Relaxed structures: MoSSe on ZrSSe

In the stack, the two sheets are strained by up to about 3% to share a cell.

The stack (Mo4S7Se7Zr3), relaxed in r2SCAN+rVV10:
21
Lattice="6.4751 0 0 -3.2375 5.6076 0 0 0 23.7104" pbc="T T F"
S -1.079 1.869 7
S 2.158 3.739 7
S -1.079 5.607 7
Zr 0 0 8.388
Zr 3.237 1.869 8.385
Zr 0 3.739 8.387
Se 4.314 0.001 10.005
Se 1.082 1.869 10.002
Se 4.316 3.737 10.007
Se 0.307 2.04 13.498
Se 3.548 2.038 13.491
Se -1.306 4.845 13.492
Se 1.931 4.84 13.495
Mo 0.31 0.17 15.189
Mo 3.548 0.17 15.188
Mo -1.31 2.975 15.189
Mo 1.929 2.973 15.189
S 0.31 2.039 16.712
S 3.547 2.039 16.712
S -1.309 4.843 16.712
S 1.929 4.843 16.712
